Relaxed structures from a DFT study of atomic N adsorbed on bare monoclinic HfO2(-111)

They can include metastable forms and reference structures, such as a clean host or a free molecule. Learned potentials proposed many of the starting structures, and made any amorphous part.

A slab (Hf36NO72, net moment 1 μB), relaxed in r2SCAN+rVV10 with the first 36 atoms held:
109
Lattice="11.8704 0 0 -4.9449 11.0328 0 0 0 26" pbc="T T F"
O 7.925 3.174 5
O 2.319 6.852 5
O -3.286 10.529 5
O 10.59 0.415 5.448
O 4.985 4.093 5.448
O -0.62 7.771 5.448
O 4.385 0.5 5.553
O -1.22 4.177 5.553
O 5.045 7.855 5.553
O 8.164 0.628 5.949
Hf 9.442 2.306 5.904
O 2.559 4.306 5.949
Hf 3.837 5.984 5.904
O -3.046 7.983 5.949
Hf -1.768 9.662 5.904
O 1.771 1.988 6.135
O 8.036 5.665 6.135
O 2.431 9.343 6.135
Hf 3.791 2.556 6.16
Hf -1.815 6.234 6.16
Hf 4.451 9.911 6.16
Hf 6.25 0.095 6.445
Hf 0.579 0.316 6.425
Hf 0.645 3.773 6.445
Hf 6.844 3.994 6.425
Hf 6.91 7.45 6.445
Hf 1.239 7.671 6.425
O 5.826 2.099 6.943
O 0.221 5.776 6.943
O 6.486 9.454 6.943
O -0.571 2.208 7.154
O 5.695 5.886 7.154
O 0.089 9.564 7.154
O 8.513 3.061 7.492
O 2.908 6.738 7.492
O -2.697 10.416 7.492
O 3.737 2.891 8.13
O -1.873 6.556 8.133
O 4.396 10.243 8.131
O 6.636 0.181 8.497
O 1.028 3.854 8.503
O 7.296 7.538 8.496
O 0.23 0.266 8.737
O 6.49 3.939 8.733
O 0.882 7.615 8.729
Hf 5.486 2.024 9.032
Hf -0.119 5.7 9.034
Hf 6.144 9.381 9.034
O 4.218 0.427 9.203
O -1.384 4.104 9.243
O 4.876 7.786 9.204
Hf -0.291 2.24 9.303
Hf 5.981 5.917 9.274
Hf 0.375 9.592 9.274
Hf 8.537 3.534 9.505
Hf 2.933 7.216 9.498
Hf -2.669 10.881 9.483
O 9.633 1.671 9.566
O 4.039 5.348 9.571
O -1.573 9.026 9.566
Hf 8.37 0.075 9.741
Hf 2.772 3.761 9.739
Hf -2.841 7.431 9.744
O 1.792 1.829 10.041
O 8.026 5.514 10.043
O 2.417 9.188 10.035
O 7.219 1.919 10.278
O 1.619 5.598 10.274
O -3.991 9.276 10.28
O 4.519 2.891 10.643
O -1.084 6.582 10.639
O 5.181 10.254 10.642
O -0.246 2.61 11.319
O 5.995 6.384 11.284
O 0.382 10.047 11.287
O 8.803 3.571 11.642
O 3.211 7.244 11.619
O -2.416 10.939 11.617
O 2.416 3.667 11.828
O -3.186 7.36 11.825
O 3.061 11.013 11.817
Hf 1.442 1.724 12.267
Hf 7.602 1.989 12.329
Hf 7.657 5.46 12.349
Hf 1.999 5.674 12.328
Hf -3.614 9.354 12.336
Hf 2.067 9.128 12.35
Hf 4.462 3.217 12.616
O 6.475 3.782 12.648
Hf -1.142 6.9 12.61
Hf 5.112 10.579 12.616
O 0.224 0.118 12.71
O 0.879 7.453 12.663
O 5.692 1.462 12.826
O 0.084 5.125 12.785
O 6.348 8.82 12.809
Hf -1.25 3.514 12.907
Hf 5.066 7.148 12.872
Hf -0.525 10.817 12.88
O 9.469 1.551 13.169
O 3.862 5.269 13.216
O -1.743 8.959 13.212
O 3.274 1.669 13.304
O -2.348 5.386 13.307
O 3.924 9.036 13.325
O 6.582 6.282 13.775
O 0.99 9.955 13.777
O 0.477 2.608 13.868
N -0.473 2.976 14.797
